Relaxed surfaces of GdMn3V4O12 (Im-3)

Miller indices refer to the conventional cell with roughly a = 7.5 Å. A slab's termination, or an adsorbate's site, needn't be the most stable one. Unless it was free, the lattice is the bulk crystal's, which may come from another functional.

A (211) slab (4 Gd, 12 Mn, 48 O and 16 V atoms, net moment 52 μB), relaxed in r2SCAN+rVV10 with the first 32 atoms held:
80
Lattice="6.4079 0 0 0 10.4641 0 0 0 28.2732" pbc="T T F"
O 2.675 8.88 11.902
O 2.048 6.157 12.159
O 4.359 4.572 12.312
O 4.184 0.66 12.436
V 1.068 2.616 12.374
Mn 4.272 2.616 12.374
V 1.068 7.848 12.374
Mn 4.272 7.848 12.374
O 0.088 9.54 12.589
O 5.869 6.816 12.846
O 0.539 4.308 13.227
O 2.675 2.509 13.503
O 0.088 1.584 13.731
Gd 2.136 0 13.884
V 5.34 0 13.884
Mn 2.136 5.232 13.884
V 5.34 5.232 13.884
O 4.184 8.88 14.037
O 1.597 7.955 14.265
O 3.733 6.157 14.542
O 4.811 3.648 14.923
O 4.184 0.924 15.18
O 0.088 9.804 15.333
Mn 0 2.616 15.395
V 3.204 2.616 15.395
Mn 0 7.848 15.395
V 3.204 7.848 15.395
O 6.32 5.892 15.456
O 2.224 4.308 15.609
O 1.597 1.584 15.866
O 2.675 9.54 16.247
O 4.811 7.741 16.524
O 2.101 0.225 6.82
O 6.106 8.978 7.821
V 0.845 10.342 7.933
Gd 4.008 10.276 7.936
O 5.971 1.148 8.254
O 3.713 7.973 8.308
O 0.465 3.685 8.944
V 5.373 2.734 9.277
Mn 2.24 2.956 9.252
Mn 2.12 7.707 9.319
O 1.969 9.723 9.285
V 5.23 8.005 9.372
O 3.583 1.506 9.458
O 2.105 5.829 9.515
O 4.309 4.167 9.646
O 4.745 9.631 10.142
O 0.455 7.565 10.319
O 4.37 6.82 10.69
V 3.072 0.031 10.839
Gd 0.168 5.215 10.837
V 3.258 5.244 10.805
Mn 6.173 0.28 11.012
O 2.043 3.705 11.121
O 5.805 2.464 11.159
O 1.594 0.978 11.504
Gd 4.32 5.222 16.836
O 2.305 6.79 16.756
V 1.101 5.316 16.916
V 1.032 0.035 17.013
O 6.294 3.702 17.042
Mn 4.121 0.103 17.069
O 3.795 2.71 17.312
O 5.836 0.975 17.555
O 0.599 8.848 17.989
O 2.212 0.719 18.249
O 2.34 4.564 18.315
O 6.283 6.114 18.257
V 5.421 7.914 18.308
Mn 2.48 8.205 18.302
Mn 2.161 2.585 18.351
V 5.487 2.606 18.388
O 4.259 9.276 18.565
O 3.824 6.773 19.067
O 0.602 2.775 19.437
O 4.681 4.123 19.56
V 3.209 5.253 19.798
Mn 0.223 4.773 19.86
O 1.864 5.276 20.845

A (310) slab (5 Gd, 15 Mn, 60 O and 20 V atoms, net moment 65 μB), relaxed in r2SCAN+rVV10 with the first 40 atoms held:
100
Lattice="7.3992 0 0 -3.6996 11.6992 0 0 0 27.7173" pbc="T T F"
O 0 2.968 11.591
O -1.459 10.6 11.613
O 1.459 10.6 11.613
O 3.7 6.82 11.732
Mn 0 1.17 12.37
Mn 3.7 1.17 12.37
V -1.85 7.02 12.37
V 1.85 7.02 12.37
O 0 7.219 13.008
O 2.241 3.439 13.126
O 5.159 3.439 13.126
O 3.7 11.072 13.149
O -2.392 8.651 13.325
O 2.392 8.651 13.325
Gd 0 4.68 13.54
Mn 3.7 4.68 13.54
V -1.85 10.529 13.54
V 1.85 10.529 13.54
O 2.392 0.709 13.754
O 5.007 0.709 13.754
O 0 9.987 13.931
O 2.241 5.92 13.953
O 5.159 5.92 13.953
O 0 2.141 14.071
V 1.85 2.34 14.71
V 5.549 2.34 14.71
Mn 0 8.189 14.71
Mn 3.7 8.189 14.71
O 3.7 2.539 15.348
O 0 6.392 15.488
O -2.241 10.459 15.466
O 2.241 10.459 15.466
O 1.307 3.971 15.665
O 6.092 3.971 15.665
Mn 0 0 15.879
Gd 3.7 0 15.879
V -1.85 5.85 15.879
V 1.85 5.85 15.879
O -2.392 7.728 16.094
O 2.392 7.728 16.094
Mn 0 10.326 7.984
Mn 3.7 11.141 7.999
O 1.345 1.055 8.426
O 6.055 1.055 8.426
O 0 8.413 8.389
O -2.049 10.061 8.598
O 2.049 10.061 8.598
O -1.758 6.372 8.759
O 1.758 6.372 8.759
Mn 0 2.334 8.893
V -1.793 8.085 8.997
V 1.793 8.085 8.997
Gd 3.7 2.354 9.139
O 3.7 0.063 9.327
O 1.398 3.567 9.291
O 6.002 3.567 9.291
O 3.7 8.115 9.326
Mn 0 5.391 9.574
Mn 3.7 5.968 9.844
V 1.866 0.001 10.014
V 5.533 0.001 10.014
O 0 0.016 10.595
O 3.7 4.069 10.6
O -1.479 8.184 10.796
O 1.479 8.184 10.796
O 2.369 1.672 10.997
O 5.03 1.672 10.997
V 1.806 3.6 11.186
V 5.593 3.6 11.186
Mn 0 9.333 11.372
Gd 3.7 9.311 11.359
O -1.331 5.377 11.459
O 1.331 5.377 11.459
O 1.432 1.267 16.31
O 5.968 1.267 16.31
O 3.7 5.338 16.414
O 0 9.194 16.471
Mn 0 3.342 17.042
Mn 3.7 3.435 17.183
V -1.864 9.466 17.228
V 1.864 9.466 17.228
O 3.7 9.505 17.582
O -1.455 5.878 17.829
O 1.455 5.878 17.829
O -1.472 11.036 17.916
O 1.472 11.036 17.916
O 3.7 1.527 17.988
Gd 3.7 7.146 18.021
V 1.793 1.139 18.191
V 5.606 1.139 18.191
Mn 0 7.213 18.18
O 1.668 3.184 18.308
O 5.731 3.184 18.308
O 0 1.005 18.572
O -1.558 8.29 18.562
O 1.558 8.29 18.562
V 1.745 4.729 19.266
V 5.654 4.729 19.266
O 3.7 5.119 19.44
O 0 4.871 19.918

A (110) slab (2 Gd, 6 Mn, 24 O and 8 V atoms, net moment 26 μB), relaxed in r2SCAN+rVV10 with the first 16 atoms held:
40
Lattice="6.4079 0 0 -2.136 6.0414 0 0 0 25.1842" pbc="T T F"
O 1.597 3.402 11.123
V 1.068 1.51 11.23
Mn 4.272 1.51 11.23
Mn 0 4.531 11.23
V 3.204 4.531 11.23
O -1.597 5.66 11.338
O -0.539 1.982 12.262
O 2.224 5.889 12.262
O 2.048 1.296 12.922
O 3.733 3.678 12.922
O -0.088 4.593 13.187
Gd 0 0 13.847
V 3.204 0 13.847
V -1.068 3.021 13.847
Mn 2.136 3.021 13.847
O 4.359 1.448 14.506
O 1.695 0.726 7.812
O 4.153 4.202 7.812
O 4.333 1.467 8.038
O 0.457 4.208 8.386
Mn 6.309 0.07 8.5
V 3.155 0.024 8.579
V 5.301 3.059 8.579
Gd 2.28 2.919 8.742
O 0.106 1.82 9.556
O 2.592 5.335 9.556
O 2.697 0.975 10.21
O 4.252 3.173 10.21
O 0.541 2.36 14.74
O 2.227 4.744 14.74
O 1.997 0.207 15.417
O 4.742 4.09 15.417
Mn -0.1 4.602 16.426
O 5.995 0.292 16.503
V 0.974 1.709 16.462
V 2.986 4.554 16.462
Mn 4.313 1.481 16.575
O 2.666 2.646 16.706
O -0.147 2.876 17.264
O 1.511 5.222 17.264

A (321) slab (6 Gd, 18 Mn, 72 O and 24 V atoms, net moment 78 μB), relaxed in r2SCAN+rVV10 with the first 49 atoms held:
120
Lattice="6.4079 0 0 -2.136 15.9841 0 0 0 27.925" pbc="T T F"
O 3.733 6.598 11.694
Mn 2.136 1.142 11.794
V 5.34 1.142 11.794
V 1.068 9.134 11.794
Gd 4.272 9.134 11.794
O 2.224 10.718 11.944
O 4.811 11.669 11.894
O 2.675 13.488 11.963
O 3.733 0.039 12.063
O 4.359 2.762 12.325
O 2.048 4.347 12.474
Mn 2.136 6.279 12.783
V 5.34 6.279 12.783
V 1.068 14.272 12.783
Mn 4.272 14.272 12.783
O 2.224 8.212 13.092
O -0.088 9.797 13.241
O 0.539 12.52 13.504
O 2.048 1.841 13.623
O -0.539 15.055 13.604
O 5.869 0.89 13.672
Gd 0 3.425 13.772
V 3.204 3.425 13.772
V -1.068 11.417 13.772
Mn 2.136 11.417 13.772
O 4.359 5.01 13.921
O 0.539 5.961 13.872
O 4.811 7.779 13.94
O 3.733 10.315 14.04
O 4.359 13.038 14.302
O 2.048 14.622 14.452
V 1.068 0.571 14.761
Mn 4.272 0.571 14.761
Mn 0 8.563 14.761
V 3.204 8.563 14.761
O 4.359 2.503 15.07
O 2.048 4.088 15.219
O 2.675 6.811 15.481
O 1.597 9.346 15.581
O -0.539 11.165 15.649
O 2.048 12.116 15.6
V 1.068 5.709 15.749
Mn 4.272 5.709 15.749
Gd 0 13.701 15.749
V 3.204 13.701 15.749
O 2.675 0.252 15.849
O 0.539 2.071 15.918
O 4.359 15.285 15.899
O -0.539 4.606 16.018
O -0.051 4.771 6.853
O 3.891 2.94 7.535
O 1.379 1.911 7.817
Gd 1.836 4.096 7.928
V 5.108 4.221 7.876
O 0.283 9.841 7.854
O 4.043 15.623 8.588
Mn -0.183 1.479 8.768
V 3.001 1.521 8.796
O 4.076 5.306 8.937
V -1.04 9.614 8.906
Mn 1.883 10.167 8.986
O 0.413 15.658 9.015
O -0.216 3.453 9.164
O 4.806 7.933 9.359
O 3.847 10.52 9.421
O 1.52 5.633 9.682
O 1.633 12.155 9.691
O 4.286 13.29 9.741
V -1.1 14.807 9.776
O 4.675 1.255 9.883
O 2.568 3.055 9.948
Mn -0.137 6.665 9.906
V 3.165 6.84 9.864
Gd 2.297 14.748 9.937
O 2.183 8.482 10.29
O -0.144 10.081 10.475
Mn 4.221 3.951 10.744
V 3.268 12 10.737
V 1.001 3.943 10.795
Mn 0.047 12.025 10.832
O 0.154 13.928 11.081
O -2.048 15.541 11.247
O 0.475 2.249 11.509
O -0.531 4.912 11.469
O -0.165 7.633 11.674
O 0.101 7.324 16.266
O 4.26 8.922 16.352
Mn 4.275 10.822 16.636
V 1.038 10.867 16.713
Mn 1.994 2.908 16.847
V 5.394 2.817 16.905
O 4.39 12.743 17.009
O 1.99 14.384 17.16
O 3.707 3.686 17.424
O 4.768 1.042 17.487
O 4.206 6.468 17.572
V 3.029 0.172 17.656
Gd 2.007 8.071 17.803
O 0.12 9.596 17.849
O 2.708 10.617 17.751
O 1.729 5.526 17.91
V 5.312 8.088 17.901
Mn 4.088 15.729 17.897
O 0.474 12.347 17.972
O -0.396 14.841 18.138
O 2.178 1.551 18.193
O -0.03 3.33 18.225
V 3.461 5.083 18.521
V -1.262 13.129 18.729
Mn 2.062 13.215 18.661
Mn -0.054 5.237 18.833
O 0.08 7.2 18.909
O 4.118 8.771 18.979
O 3.654 14.111 19.217
V 3.158 10.475 19.556
O 4.852 11.403 19.649
Mn 0.315 10.643 19.651
O 4.6 5.013 19.765
O 1.862 9.348 19.949
O 2.08 11.936 20.029
